Relaxed structures from a DFT study of a vacancy of O in HfZrO4 (Pc)

They can include metastable forms and reference structures, such as a clean host or a free molecule. Learned potentials proposed many of the starting structures, and made any amorphous part.

A periodic cell (Hf24O95Zr24, charge +1, net moment 1 μB), relaxed in HSE06:
143
Lattice="-5.2731 -10.1022 5.0861 -5.25 5.0511 -10.1482 5.2808 -5.0511 -10.1641" pbc="T T T"
Zr -0.126 -1.198 -17.741
O -1.387 -4.857 -16.494
O -1.408 0.177 -16.481
O -0.707 -2.201 -15.964
Hf -2.431 -6.218 -15.238
Hf 0.199 -3.88 -15.226
Hf -2.45 -1.186 -15.227
O -3.804 -5.233 -13.954
O -1.175 -4.896 -13.96
O -3.828 -0.19 -13.964
O -1.193 0.166 -13.954
O -1.875 -7.305 -13.489
O -4.567 -7.888 -13.407
O -4.548 -2.875 -13.421
O 0.723 -2.877 -13.433
O -1.912 -2.195 -13.43
Zr -5.423 -6.217 -12.661
Zr -0.131 -6.236 -12.685
Zr -2.778 -3.867 -12.675
Zr 2.501 -3.863 -12.689
Zr -0.138 -1.2 -12.685
Zr -2.779 1.16 -12.697
Zr -2.836 -8.827 -12.595
O -1.391 -9.934 -11.541
O -4.059 -10.263 -11.395
O -4.037 -5.233 -11.398
O 1.232 -5.236 -11.419
O -1.397 -4.877 -11.417
O 3.869 -4.867 -11.416
O -4.037 -0.194 -11.415
O -1.401 0.171 -11.416
O -0.74 -7.267 -10.909
O -5.99 -7.249 -10.864
O -3.344 -2.864 -10.866
O 1.925 -2.857 -10.89
O -5.973 -2.2 -10.867
O -0.709 -2.2 -10.881
O -3.347 2.171 -10.898
O -3.373 -7.888 -10.834
Hf -2.439 -11.268 -10.173
Hf 0.202 -8.916 -10.168
Hf -5.086 1.162 -10.154
Hf -5.113 -8.93 -10.118
Hf -2.437 -6.203 -10.128
Hf 2.839 -6.227 -10.15
Hf -5.078 -3.875 -10.118
Hf 0.203 -3.872 -10.149
Hf -2.446 -1.18 -10.146
O -3.822 -10.28 -8.885
O -1.19 -9.922 -8.936
O -3.81 -5.223 -8.871
O 1.472 -5.218 -8.887
O -1.174 -4.879 -8.885
O 4.136 -4.895 -8.884
O -3.816 -0.159 -8.882
O -6.448 0.181 -8.876
O -1.193 0.191 -8.884
O -6.442 -4.877 -8.801
O -1.92 -12.281 -8.36
O 0.718 -7.912 -8.374
O 3.36 -7.242 -8.353
O -4.507 2.231 -8.392
O -4.564 -7.922 -8.325
O -7.187 -7.24 -8.315
O -1.917 -7.233 -8.343
O -4.538 -2.861 -8.333
O 0.712 -2.872 -8.343
O -7.177 -2.189 -8.337
O -1.915 -2.176 -8.346
Zr -0.146 -11.288 -7.625
Zr -2.779 -8.922 -7.614
Zr 2.483 -8.918 -7.617
Zr -5.404 -6.26 -7.563
Zr -0.139 -6.242 -7.601
Zr -8.037 -3.861 -7.56
Zr -2.762 -3.867 -7.615
Zr 2.489 -3.858 -7.602
Zr -5.405 -1.176 -7.607
Zr -0.142 -1.181 -7.611
Zr -2.769 1.2 -7.612
O -1.402 -9.921 -6.353
O -4.033 -10.296 -6.339
O 1.225 -10.283 -6.344
O -9.307 -5.247 -6.311
O -4.028 -5.224 -6.334
O 1.217 -5.231 -6.339
O -1.41 -4.87 -6.336
O -4.023 -0.165 -6.343
O -1.398 0.201 -6.337
O -6.669 -4.842 -6.154
O -0.714 -12.302 -5.813
O -3.358 -7.908 -5.808
O 1.903 -7.905 -5.82
O -5.989 -7.264 -5.787
O -0.722 -7.25 -5.8
O -3.349 -2.852 -5.794
O 1.911 -2.856 -5.796
O -8.622 -2.836 -5.803
O -5.97 -2.176 -5.814
O -0.723 -2.191 -5.807
O -3.359 2.217 -5.825
Hf 0.202 -13.966 -5.066
Hf -2.443 -11.287 -5.077
Hf -5.077 -8.951 -5.078
Hf 0.184 -8.931 -5.075
Hf -7.751 -6.298 -5.066
Hf -2.453 -6.237 -5.072
Hf 0.171 -3.874 -5.074
Hf -5.027 -3.829 -5.093
Hf -2.433 -1.156 -5.071
O -3.828 -10.301 -3.807
O -1.2 -9.921 -3.801
O -3.876 -5.245 -3.804
O -8.95 -5.14 -3.791
O -1.216 -4.876 -3.807
O -3.824 -0.183 -3.805
O -1.192 0.173 -3.805
O -1.93 -12.287 -3.272
O -4.553 -7.968 -3.268
O -7.157 -7.161 -3.256
O -1.941 -7.236 -3.265
O -4.585 -2.904 -3.263
O 0.702 -2.873 -3.276
O -1.937 -2.185 -3.273
Zr -2.784 -8.937 -2.525
Zr -5.348 -6.3 -2.49
Zr -0.166 -6.247 -2.533
Zr -2.785 -3.87 -2.527
Zr -0.156 -1.191 -2.526
O -1.416 -4.874 -1.257
O -4.042 -10.29 -1.245
O -1.42 -9.917 -1.221
O -4.028 -5.226 -1.243
O -3.37 -7.893 -0.741
O -5.983 -7.244 -0.69
O -3.358 -2.841 -0.735
O -0.723 -2.205 -0.736
Hf -2.463 -11.288 0.037
Hf -5.076 -8.931 0.026
Hf -2.454 -6.235 0.015
O -3.827 -10.272 1.293
O -3.835 -5.229 1.276
O -4.549 -7.923 1.822

A periodic cell (Hf24O95Zr24), relaxed in HSE06:
143
Lattice="-5.2731 -10.1022 5.0861 -5.25 5.0511 -10.1482 5.2808 -5.0511 -10.1641" pbc="T T T"
Zr -0.138 -1.191 -17.763
O -1.395 -4.868 -16.49
O -1.417 0.173 -16.488
O -0.704 -2.198 -15.952
Hf -2.433 -6.227 -15.221
Hf 0.196 -3.881 -15.229
Hf -2.438 -1.184 -15.214
O -3.81 -5.219 -13.959
O -3.804 -0.172 -13.954
O -1.175 0.173 -13.958
O -1.178 -4.873 -13.947
O -4.543 -7.915 -13.423
O -1.915 -7.23 -13.416
O -4.536 -2.863 -13.423
O 0.722 -2.872 -13.43
O -1.912 -2.186 -13.424
Zr -2.775 -8.919 -12.684
Zr -5.405 -6.231 -12.678
Zr -0.141 -6.238 -12.675
Zr -2.772 -3.869 -12.67
Zr 2.49 -3.868 -12.689
Zr -0.137 -1.191 -12.685
Zr -2.762 1.185 -12.671
O -4.045 -10.28 -11.411
O -1.406 -9.923 -11.415
O -4.037 -5.229 -11.408
O 1.229 -5.23 -11.414
O -1.403 -4.869 -11.376
O 3.863 -4.869 -11.419
O -4.035 -0.183 -11.415
O -1.396 0.18 -11.411
O -3.346 -7.904 -10.879
O -5.972 -7.245 -10.876
O -0.708 -7.246 -10.873
O -3.341 -2.857 -10.87
O 1.919 -2.858 -10.883
O -5.967 -2.186 -10.874
O -0.71 -2.199 -10.881
O -3.335 2.193 -10.867
Hf 2.819 -6.23 -10.151
Hf -2.443 -11.284 -10.148
Hf -5.084 -8.926 -10.142
Hf 0.189 -8.928 -10.144
Hf -2.451 -6.243 -10.136
Hf -5.073 -3.864 -10.136
Hf 0.193 -3.872 -10.137
Hf -2.444 -1.179 -10.143
Hf -5.074 1.175 -10.149
O -3.82 -10.283 -8.884
O -1.187 -9.942 -8.888
O -3.815 -5.232 -8.879
O 1.448 -5.226 -8.887
O -6.448 -4.874 -8.876
O 4.08 -4.873 -8.888
O -3.822 -0.177 -8.881
O -6.455 0.177 -8.891
O -1.189 0.183 -8.884
O -1.187 -4.846 -8.798
O -1.916 -7.256 -8.364
O 3.34 -7.235 -8.352
O 0.726 -2.853 -8.36
O -1.92 -12.291 -8.346
O 0.703 -7.95 -8.34
O -4.552 -7.92 -8.348
O -7.179 -7.234 -8.337
O -4.558 -2.879 -8.322
O -7.186 -2.183 -8.344
O -1.92 -2.177 -8.349
O -4.556 2.179 -8.339
Zr -0.145 -11.29 -7.608
Zr -2.784 -8.925 -7.611
Zr 2.477 -8.922 -7.619
Zr -5.41 -6.236 -7.604
Zr -0.161 -6.24 -7.584
Zr -8.043 -3.862 -7.596
Zr -2.75 -3.891 -7.597
Zr 2.479 -3.859 -7.613
Zr -5.414 -1.19 -7.608
Zr -0.153 -1.181 -7.617
Zr -2.781 1.184 -7.605
O -4.04 -10.294 -6.334
O 1.224 -10.281 -6.337
O -1.405 -9.912 -6.336
O -9.303 -5.229 -6.319
O -4.02 -5.24 -6.331
O 1.164 -5.193 -6.339
O -6.665 -4.867 -6.33
O -4.04 -0.195 -6.331
O -1.41 0.171 -6.333
O -0.719 -12.296 -5.802
O -3.352 -7.922 -5.81
O 1.901 -7.889 -5.819
O -5.979 -7.243 -5.795
O -0.725 -7.213 -5.78
O -8.612 -2.853 -5.789
O -3.323 -2.886 -5.773
O 1.929 -2.84 -5.805
O -5.976 -2.193 -5.791
O -0.738 -2.236 -5.839
O -3.354 2.189 -5.8
Hf 0.181 -13.974 -5.068
Hf -2.451 -11.277 -5.069
Hf -5.08 -8.926 -5.067
Hf 0.18 -8.92 -5.073
Hf -7.713 -6.225 -5.059
Hf -2.468 -6.219 -5.112
Hf -5.079 -3.875 -5.068
Hf -2.455 -1.183 -5.067
Hf 0.209 -3.843 -5.05
O -1.207 -4.872 -3.891
O -3.825 -10.273 -3.805
O -1.192 -9.922 -3.808
O -9.093 -5.228 -3.793
O -3.839 -5.227 -3.802
O -6.462 -4.87 -3.8
O -3.826 -0.18 -3.801
O -1.192 0.169 -3.807
O -1.924 -12.284 -3.27
O -4.562 -7.918 -3.265
O -7.195 -7.232 -3.258
O -1.925 -7.226 -3.254
O -4.565 -2.863 -3.265
O -1.919 -2.185 -3.267
O 0.71 -2.865 -3.249
Zr -0.166 -6.231 -2.558
Zr -2.786 -8.905 -2.529
Zr -5.42 -6.234 -2.525
Zr -2.799 -3.865 -2.542
Zr -0.156 -1.176 -2.518
O -4.055 -10.285 -1.252
O -1.415 -9.914 -1.259
O -4.049 -5.233 -1.255
O -1.414 -4.864 -1.294
O -3.357 -7.908 -0.716
O -5.992 -7.251 -0.719
O -3.358 -2.856 -0.725
O -0.721 -2.19 -0.715
Hf -2.452 -11.266 0.009
Hf -5.092 -8.927 0.014
Hf -2.454 -6.225 -0.005
O -3.831 -10.279 1.279
O -3.833 -5.242 1.272
O -4.57 -7.926 1.82

A periodic cell (Hf24O95Zr24, charge -1, net moment 1 μB), relaxed in HSE06:
143
Lattice="-5.2731 -10.1022 5.0861 -5.25 5.0511 -10.1482 5.2808 -5.0511 -10.1641" pbc="T T T"
Zr -0.128 -1.189 -17.766
O -1.391 -4.866 -16.498
O -1.382 0.187 -16.491
O -0.701 -2.194 -15.956
Hf -2.434 -6.219 -15.234
Hf 0.196 -3.883 -15.24
Hf -2.435 -1.173 -15.228
O -3.812 -5.224 -13.959
O -1.184 -4.868 -13.963
O -3.814 -0.181 -13.953
O -1.183 0.173 -13.962
O -4.545 -7.916 -13.428
O -1.916 -7.231 -13.437
O -4.544 -2.87 -13.409
O 0.716 -2.872 -13.435
O -1.917 -2.181 -13.416
Zr -2.771 -8.916 -12.685
Zr -5.404 -6.233 -12.674
Zr -0.146 -6.23 -12.689
Zr -2.775 -3.863 -12.675
Zr 2.489 -3.871 -12.691
Zr -0.144 -1.194 -12.684
Zr -2.776 1.18 -12.672
O -4.033 -10.288 -11.413
O -1.412 -9.923 -11.413
O -4.037 -5.224 -11.408
O 1.227 -5.234 -11.423
O -1.401 -4.868 -11.401
O 3.86 -4.866 -11.415
O -4.04 -0.185 -11.413
O -1.4 0.177 -11.407
O -3.361 -7.9 -10.903
O -5.972 -7.242 -10.871
O -0.711 -7.249 -10.912
O -3.334 -2.86 -10.867
O 1.923 -2.854 -10.891
O -5.966 -2.186 -10.864
O -0.704 -2.2 -10.881
O -3.334 2.192 -10.864
Hf -2.438 -11.287 -10.151
Hf -5.074 1.173 -10.15
Hf -5.081 -8.93 -10.148
Hf 0.184 -8.896 -10.112
Hf -2.449 -6.241 -10.149
Hf 2.813 -6.223 -10.145
Hf -5.063 -3.861 -10.122
Hf 0.197 -3.881 -10.137
Hf -2.433 -1.194 -10.124
O -3.821 -10.287 -8.889
O -1.179 -9.971 -8.89
O -3.825 -5.269 -8.872
O 1.459 -5.192 -8.905
O -6.452 -4.875 -8.874
O 4.09 -4.874 -8.889
O -3.818 -0.175 -8.883
O -6.452 0.177 -8.894
O -1.183 0.185 -8.88
O -1.204 -4.844 -8.847
O -1.905 -7.334 -8.456
O 0.735 -2.848 -8.361
O -1.922 -12.298 -8.345
O -4.566 -7.934 -8.344
O 0.709 -7.938 -8.323
O -7.186 -7.234 -8.334
O 3.345 -7.223 -8.344
O -4.549 -2.88 -8.324
O -7.187 -2.185 -8.342
O -1.901 -2.181 -8.335
O -4.552 2.178 -8.339
Zr -0.141 -11.295 -7.608
Zr -2.785 -8.929 -7.619
Zr 2.461 -8.9 -7.616
Zr -5.408 -6.24 -7.605
Zr -8.044 -3.868 -7.599
Zr 2.487 -3.871 -7.621
Zr -5.407 -1.195 -7.617
Zr -0.158 -1.193 -7.608
Zr -2.776 1.182 -7.607
Zr -0.257 -6.191 -7.517
Zr -2.719 -3.95 -7.55
O -4.044 -10.298 -6.333
O 1.222 -10.286 -6.334
O -1.405 -9.909 -6.334
O -9.305 -5.232 -6.321
O -4.049 -5.223 -6.31
O 1.251 -5.235 -6.327
O -6.674 -4.869 -6.328
O -4.036 -0.199 -6.336
O -1.41 0.185 -6.332
O -0.717 -12.295 -5.802
O -3.356 -7.913 -5.826
O 1.916 -7.914 -5.785
O -5.98 -7.244 -5.791
O -8.612 -2.852 -5.795
O 1.931 -2.844 -5.815
O -5.973 -2.189 -5.796
O -0.704 -2.18 -5.781
O -3.353 2.186 -5.802
O -0.726 -7.209 -5.745
O -3.307 -2.897 -5.738
Hf 0.182 -13.974 -5.073
Hf -2.452 -11.277 -5.068
Hf -5.076 -8.926 -5.067
Hf 0.182 -8.922 -5.066
Hf -7.711 -6.228 -5.059
Hf -2.469 -6.202 -5.125
Hf -5.086 -3.865 -5.058
Hf 0.212 -3.872 -5.092
Hf -2.446 -1.187 -5.063
O -1.214 -4.863 -3.883
O -3.82 -10.267 -3.806
O -1.19 -9.924 -3.804
O -9.089 -5.226 -3.795
O -3.846 -5.225 -3.79
O -6.463 -4.87 -3.797
O -3.83 -0.176 -3.808
O -1.193 0.174 -3.802
O -1.918 -12.284 -3.273
O -4.562 -7.914 -3.266
O -7.194 -7.229 -3.255
O -4.568 -2.86 -3.258
O -1.926 -7.226 -3.244
O 0.699 -2.876 -3.236
O -1.935 -2.17 -3.239
Zr -0.173 -6.227 -2.559
Zr -2.785 -8.902 -2.525
Zr -5.414 -6.226 -2.518
Zr -2.803 -3.865 -2.538
Zr -0.158 -1.19 -2.52
O -4.049 -10.279 -1.252
O -1.416 -9.915 -1.256
O -1.418 -4.864 -1.29
O -4.056 -5.22 -1.24
O -3.36 -7.903 -0.713
O -5.99 -7.253 -0.718
O -3.354 -2.855 -0.71
O -0.717 -2.187 -0.705
Hf -2.455 -11.27 0.007
Hf -5.093 -8.933 0.012
Hf -2.457 -6.219 0.001
O -3.833 -10.283 1.278
O -3.828 -5.242 1.283
O -4.57 -7.929 1.819
